Relaxed crystal structures

Sr2PtSi3 (P6/mmm), relaxed in r2SCAN:
{"group": "P6/mmm", "cell": {"a": 8.281, "c": 4.651}, "sites": [["Sr", "1a", 0, 0, 0], ["Sr", "3f", 0.5, 0, 0], ["Pt", "2d", "1/3", "2/3", 0.5], ["Si", "6m", 0.1672, 0.3344, 0.5]]}

Pr2AgSi3 (Imm2), relaxed in r2SCAN:
{"group": "Imm2", "cell": {"a": 4.121, "b": 4.37, "c": 14.475}, "sites": [["Pr", "2a", 0, 0, 0], ["Pr", "2b", 0, 0.5, 0.2635], ["Ag", "2a", 0, 0, 0.5928], ["Si", "2a", 0, 0, 0.4229], ["Si", "2b", 0, 0.5, 0.6748], ["Si", "2b", 0, 0.5, 0.8368]]}

Pr2AgSi3 (P6/mmm), relaxed in r2SCAN:
{"group": "P6/mmm", "cell": {"a": 8.326, "c": 4.37}, "sites": [["Pr", "1a", 0, 0, 0], ["Pr", "3f", 0.5, 0, 0], ["Ag", "2d", "1/3", "2/3", 0.5], ["Si", "6m", 0.1634, 0.3268, 0.5]]}

Ti2AlSi3 (Amm2), relaxed in PBEsol:
{"group": "Amm2", "cell": {"a": 3.585, "b": 3.591, "c": 13.341}, "sites": [["Ti", "2a", 0, 0, 0], ["Ti", "2b", 0.5, 0, 0.1931], ["Al", "2a", 0, 0, 0.3454], ["Si", "2a", 0, 0, 0.6597], ["Si", "2b", 0.5, 0, 0.5346], ["Si", "2b", 0.5, 0, 0.8488]]}

HfNi2Si3 (I4/mmm), relaxed in r2SCAN:
{"group": "I4/mmm", "cell": {"a": 3.762, "c": 23.312}, "sites": [["Hf", "4e", 0, 0, 0.1503], ["Ni", "4d", 0, 0.5, 0.25], ["Ni", "4e", 0, 0, 0.3999], ["Si", "4e", 0, 0, 0.3049], ["Si", "8g", 0, 0.5, 0.0505]]}

HoNi2Si3 (I4/mmm), relaxed in r2SCAN:
{"group": "I4/mmm", "cell": {"a": 3.864, "c": 23.83}, "sites": [["Ho", "4e", 0, 0, 0.1499], ["Ni", "4d", 0, 0.5, 0.25], ["Ni", "4e", 0, 0, 0.4019], ["Si", "4e", 0, 0, 0.3047], ["Si", "8g", 0, 0.5, 0.0496]]}

Nd2ZnSi3 (Imm2), relaxed in r2SCAN:
{"group": "Imm2", "cell": {"a": 4.201, "b": 4.209, "c": 13.982}, "sites": [["Nd", "2a", 0, 0, 0], ["Nd", "2b", 0, 0.5, 0.2564], ["Zn", "2a", 0, 0, 0.5888], ["Si", "2a", 0, 0, 0.4201], ["Si", "2b", 0, 0.5, 0.6702], ["Si", "2b", 0, 0.5, 0.8375]]}

Nd2ZnSi3 (P6/mmm), relaxed in r2SCAN:
{"group": "P6/mmm", "cell": {"a": 8.153, "c": 4.288}, "sites": [["Nd", "1a", 0, 0, 0], ["Nd", "3f", 0.5, 0, 0], ["Zn", "2d", "1/3", "2/3", 0.5], ["Si", "6m", 0.1665, 0.333, 0.5]]}
